Relaxed structures: Fm-3m Pt(110) on Pbcn W2C(101)

8 cells of Pt(110) on 2 of W2C(101), with [3-3-2] along [1-1-1]; the film is strained by +1.2% and −4.1% in the plane and +2.8% along its normal. The learned potential PET-MAD placed the film on the substrate, for up to three pairs of terminations. DFT then relaxed up to 6 Å on each side of the interface, with the rest of the substrate held and the rest of the film rigid, and the same atoms of each slab alone.

The strained slab of Fm-3m Pt(110) alone (Pt72), relaxed in r2SCAN+rVV10:
72
Lattice="6.063 7.0081 0 -6.063 7.0081 0 0 0 25.6" pbc="T T F"
Pt 0.422 1.798 7.246
Pt 1.18 4.426 7.246
Pt -2.609 5.302 7.246
Pt 1.938 7.054 7.246
Pt -1.852 7.93 7.246
Pt 2.696 9.682 7.246
Pt -1.094 10.558 7.246
Pt -0.336 13.187 7.246
Pt -1.093 3.55 8.478
Pt 3.453 5.302 8.478
Pt -0.335 6.178 8.478
Pt -4.125 7.054 8.478
Pt 4.212 7.93 8.479
Pt 0.422 8.806 8.478
Pt -3.368 9.682 8.478
Pt 1.18 11.434 8.478
Pt 0.422 1.798 9.988
Pt 1.18 4.426 9.988
Pt -2.609 5.302 9.988
Pt 1.938 7.054 9.988
Pt -1.852 7.93 9.989
Pt 2.696 9.682 9.988
Pt -1.094 10.558 9.988
Pt -0.336 13.186 9.988
Pt -1.093 3.551 11.37
Pt 3.455 5.303 11.37
Pt -0.335 6.179 11.37
Pt -4.124 7.055 11.37
Pt 4.212 7.931 11.37
Pt 0.423 8.807 11.37
Pt -3.366 9.683 11.37
Pt 1.181 11.435 11.37
Pt 0.424 1.8 12.805
Pt 1.182 4.428 12.805
Pt -2.607 5.304 12.805
Pt 1.94 7.056 12.805
Pt -1.849 7.932 12.805
Pt 2.698 9.684 12.805
Pt -1.091 10.56 12.805
Pt -0.333 13.188 12.805
Pt -1.091 3.552 14.211
Pt 3.456 5.304 14.211
Pt -0.333 6.18 14.211
Pt -4.122 7.056 14.211
Pt 4.214 7.932 14.211
Pt 0.425 8.808 14.211
Pt -3.364 9.684 14.211
Pt 1.183 11.436 14.211
Pt 0.424 1.8 15.646
Pt 1.182 4.428 15.646
Pt -2.607 5.304 15.646
Pt 1.94 7.056 15.646
Pt -1.849 7.932 15.646
Pt 2.698 9.684 15.646
Pt -1.092 10.56 15.646
Pt -0.334 13.188 15.646
Pt -1.095 3.553 17.141
Pt 3.452 5.305 17.141
Pt -0.337 6.181 17.141
Pt -4.127 7.057 17.141
Pt 4.21 7.933 17.141
Pt 0.42 8.809 17.141
Pt -3.369 9.685 17.141
Pt 1.178 11.437 17.141
Pt 0.421 1.801 18.4
Pt 1.179 4.429 18.4
Pt -2.611 5.305 18.4
Pt 1.937 7.057 18.4
Pt -1.853 7.933 18.4
Pt 2.695 9.685 18.4
Pt -1.095 10.561 18.4
Pt -0.337 13.189 18.4

The interface (C28Pt72W56), relaxed in r2SCAN+rVV10:
156
Lattice="6.063 7.0081 0 -6.063 7.0081 0 0 0 38.4" pbc="T T F"
C -3.91 8.512 7.166
C 2.153 8.512 7.166
W -2.263 2.775 7.313
W -2.263 9.783 7.313
W 0.66 2.984 7.393
C 0.709 5.002 7.387
W 0.66 9.992 7.393
C 0.709 12.01 7.387
W -5.207 6.998 7.824
W 0.856 6.998 7.824
W -2.429 7.194 7.941
W 3.634 7.194 7.941
W -3.751 4.924 8.81
W 2.312 4.924 8.81
W -0.75 4.869 8.95
W -0.75 11.877 8.95
C -2.292 3.426 9.205
C -0.736 6.933 9.186
C 5.327 6.933 9.186
C -2.292 10.434 9.205
W -0.71 2.012 9.439
W -0.71 9.02 9.439
W -3.815 8.975 9.486
W 2.248 8.975 9.486
W -2.285 6.793 10.641
W 3.778 6.793 10.641
W -5.303 6.766 10.679
W 0.76 6.766 10.679
C -3.768 5.332 10.906
C 2.295 5.332 10.906
C 0.743 1.848 10.971
C 0.743 8.856 10.971
W -2.277 3.887 11.243
W 0.746 3.945 11.196
W -2.278 10.895 11.243
W 0.746 10.954 11.196
W -0.745 1.69 12.43
W -3.776 8.741 12.383
W -0.745 8.698 12.43
W 2.287 8.741 12.383
C -0.734 3.775 12.689
C -2.297 7.279 12.689
C 3.766 7.279 12.689
C -0.734 10.784 12.689
W -0.745 5.861 12.949
W -0.745 12.869 12.949
W -3.776 5.818 12.996
W 2.287 5.818 12.996
W -2.285 3.64 14.119
W 0.743 3.603 14.18
W 0.72 10.609 14.183
W -2.275 10.67 14.162
C 0.745 5.687 14.434
C 2.297 9.189 14.395
C 0.726 12.707 14.413
C -3.764 9.212 14.474
W -5.323 7.793 14.703
W -2.266 7.752 14.726
W 0.751 7.768 14.687
W 3.787 7.71 14.768
W -3.777 5.547 15.82
W -0.764 5.535 15.897
W 2.288 5.533 15.886
W -0.755 12.557 15.893
C -2.302 4.107 16.166
C -0.755 7.603 16.196
C 5.333 7.612 16.247
C -2.271 11.13 16.314
W -0.765 2.694 16.398
W 2.27 9.639 16.412
W -0.744 9.694 16.415
W -3.75 9.664 16.532
W -2.422 7.411 17.506
W 0.857 7.469 17.514
W -5.16 7.5 17.595
W 3.786 7.484 17.673
C 0.715 2.551 17.895
C 0.681 9.5 17.907
C -3.817 5.941 17.961
C 2.301 6.016 17.989
W 0.701 11.559 17.99
W -2.306 4.585 18.219
W 0.723 4.557 18.17
W 4.002 4.869 18.345
Pt 2.312 9.281 19.115
Pt -0.901 2.342 19.204
Pt -0.829 6.445 19.305
Pt 5.633 6.557 19.616
Pt -2.92 8.117 19.927
Pt 2.531 3.635 20.001
Pt 1.861 6.424 19.983
Pt 0.747 11.038 20.445
Pt -2.646 4.093 20.701
Pt 0.123 4.51 21.074
Pt 0.871 1.82 21.212
Pt 3.562 8.171 21.19
Pt 4.067 5.421 21.399
Pt -4.218 6.276 21.362
Pt -1.307 9.821 21.423
Pt -0.462 7.317 21.603
Pt 1.224 9.098 22.547
Pt -1.193 2.854 22.747
Pt 2.414 3.691 22.748
Pt 1.795 6.375 22.716
Pt -1.977 5.472 22.82
Pt 5.543 7.194 22.792
Pt -2.839 8.08 22.78
Pt 0.248 11.618 22.921
Pt 3.289 8.132 24.146
Pt 2.565 10.724 24.142
Pt 1.007 1.94 24.189
Pt 0.271 4.607 24.172
Pt 3.983 5.472 24.206
Pt -4.267 6.334 24.232
Pt -0.442 7.264 24.238
Pt -1.275 9.825 24.198
Pt -1.256 2.845 25.632
Pt 2.534 3.721 25.632
Pt -2.014 5.473 25.632
Pt 1.776 6.349 25.632
Pt 5.565 7.225 25.632
Pt -2.771 8.101 25.632
Pt 1.018 8.977 25.632
Pt 0.26 11.605 25.632
Pt 1.018 1.969 27.038
Pt 0.26 4.597 27.038
Pt 4.049 5.473 27.038
Pt -4.287 6.349 27.038
Pt -0.498 7.225 27.038
Pt 3.291 8.101 27.038
Pt -1.256 9.853 27.038
Pt 2.533 10.729 27.038
Pt -1.255 2.845 28.473
Pt 2.534 3.721 28.473
Pt -2.013 5.473 28.473
Pt 1.776 6.349 28.473
Pt 5.566 7.225 28.473
Pt -2.771 8.101 28.473
Pt 1.018 8.977 28.473
Pt 0.261 11.605 28.473
Pt 1.022 1.97 29.968
Pt 0.264 4.598 29.968
Pt 4.054 5.474 29.968
Pt -4.283 6.35 29.968
Pt -0.494 7.226 29.968
Pt 3.296 8.102 29.968
Pt -1.251 9.854 29.968
Pt 2.538 10.73 29.968
Pt -1.252 2.846 31.227
Pt 2.537 3.722 31.227
Pt -2.01 5.474 31.227
Pt 1.779 6.351 31.227
Pt 5.569 7.226 31.227
Pt -2.768 8.102 31.227
Pt 1.022 8.979 31.227
Pt 0.264 11.607 31.227

The interface (C28Pt72W56), relaxed in r2SCAN+rVV10:
156
Lattice="6.063 7.0081 0 -6.063 7.0081 0 0 0 38.4" pbc="T T F"
W -3.498 5.11 7.002
W 2.565 5.11 7.002
W -2.323 2.931 7.806
C 0.723 5.04 7.84
C -3.831 8.544 7.794
C 2.232 8.544 7.794
W -2.323 9.939 7.806
C 0.723 12.048 7.84
W 0.682 2.938 7.905
W 0.682 9.946 7.905
W -5.189 7.06 8.4
W -2.441 7.09 8.384
W 0.874 7.06 8.4
W 3.622 7.09 8.384
W -0.675 4.824 9.429
W -0.675 11.832 9.429
W -3.773 4.843 9.493
W 2.29 4.843 9.493
C -0.771 6.902 9.704
C 5.292 6.902 9.704
C -2.245 3.395 9.772
C -2.245 10.403 9.772
W -0.689 1.988 9.985
W -0.689 8.996 9.985
W -3.78 8.96 10.074
W 2.283 8.96 10.074
W -5.323 6.759 11.221
W -2.284 6.801 11.187
W 0.74 6.759 11.221
W 3.779 6.801 11.187
C 0.743 1.841 11.523
C -3.765 5.354 11.539
C 2.298 5.354 11.539
C 0.743 8.849 11.523
W -2.27 3.882 11.812
W 0.746 3.939 11.768
W -2.27 10.89 11.812
W 0.746 10.947 11.768
W -3.776 8.741 12.95
W 2.287 8.741 12.95
W -0.745 1.69 12.997
W -0.745 8.698 12.997
C -0.734 3.775 13.257
C -2.297 7.279 13.257
C 3.766 7.279 13.257
C -0.734 10.784 13.257
W 2.295 5.824 13.548
W -0.749 5.862 13.503
W -0.745 12.877 13.53
W -3.797 5.828 13.598
W -2.324 3.682 14.672
W -2.327 10.656 14.658
W 0.714 3.61 14.757
W 0.714 10.633 14.768
C 0.743 5.709 14.969
C -3.786 9.194 15.019
C 2.285 9.208 14.995
C 0.702 12.706 15.064
W -2.283 7.74 15.296
W -5.333 7.786 15.294
W 0.712 7.816 15.25
W 3.812 7.779 15.305
W -0.741 5.531 16.45
W 2.339 5.57 16.378
W -3.805 5.564 16.535
W -0.741 12.511 16.584
C -2.294 11.133 16.714
C -2.282 4.122 16.798
C -0.739 7.604 16.776
C 5.28 7.598 16.809
W -0.769 2.71 16.972
W 2.308 9.674 17.041
W -3.733 9.648 17.089
W -0.826 9.708 17.058
W -2.404 7.486 18.051
W 0.852 7.483 18.104
W 3.606 7.54 18.116
W -5.258 7.543 18.163
W 0.868 4.679 18.442
C 0.694 9.607 18.369
C 0.687 2.595 18.477
C 2.46 5.948 18.487
C -3.909 5.903 18.702
Pt -2.057 4.805 18.841
W 0.579 11.637 18.89
Pt -2.38 9.589 19.568
Pt 4.11 5.26 19.677
Pt 1.91 9.21 19.876
Pt -0.315 3.258 20.217
Pt 5.042 7.768 20.193
Pt 0.397 6.291 20.373
Pt -3.437 7.062 20.357
Pt -0.337 10.45 21.151
Pt 2.066 4.345 21.297
Pt 0.439 12.926 21.304
Pt 2.701 7.064 21.468
Pt -1.176 7.962 21.541
Pt -1.816 5.245 21.56
Pt 1.221 1.748 21.698
Pt 3.589 9.676 21.706
Pt 4.278 5.248 22.812
Pt 1.157 8.834 22.808
Pt -2.574 9.713 22.909
Pt 1.931 11.416 22.865
Pt -0.214 3.556 23.012
Pt 0.507 6.188 23.008
Pt -3.34 7.009 23.038
Pt 5.03 7.834 22.979
Pt 2.034 4.434 24.344
Pt 2.759 7.055 24.334
Pt -0.296 10.536 24.295
Pt 0.454 13.127 24.338
Pt 1.221 1.773 24.427
Pt -1.797 5.279 24.369
Pt -1.051 7.939 24.366
Pt 3.459 9.677 24.387
Pt -0.289 3.534 25.801
Pt 4.258 5.286 25.801
Pt 0.469 6.162 25.801
Pt -3.321 7.038 25.801
Pt 5.016 7.914 25.801
Pt 1.227 8.79 25.801
Pt -2.563 9.666 25.801
Pt 1.984 11.418 25.801
Pt 1.227 1.782 27.207
Pt 1.985 4.41 27.207
Pt -1.804 5.286 27.207
Pt 2.743 7.038 27.207
Pt -1.047 7.914 27.207
Pt 3.501 9.666 27.207
Pt -0.289 10.542 27.207
Pt 0.469 13.17 27.207
Pt -0.29 3.534 28.642
Pt 4.258 5.286 28.642
Pt 0.468 6.162 28.642
Pt -3.321 7.038 28.642
Pt 5.016 7.914 28.642
Pt 1.226 8.79 28.642
Pt -2.563 9.666 28.642
Pt 1.984 11.418 28.642
Pt 1.222 1.783 30.137
Pt 1.98 4.411 30.137
Pt -1.809 5.287 30.137
Pt 2.738 7.039 30.137
Pt -1.051 7.915 30.137
Pt 3.496 9.667 30.137
Pt -0.293 10.543 30.137
Pt 0.465 13.171 30.137
Pt -0.293 3.535 31.396
Pt 4.255 5.287 31.396
Pt 0.465 6.163 31.396
Pt -3.324 7.039 31.396
Pt 5.013 7.915 31.396
Pt 1.223 8.791 31.396
Pt -2.566 9.668 31.396
Pt 1.981 11.419 31.396
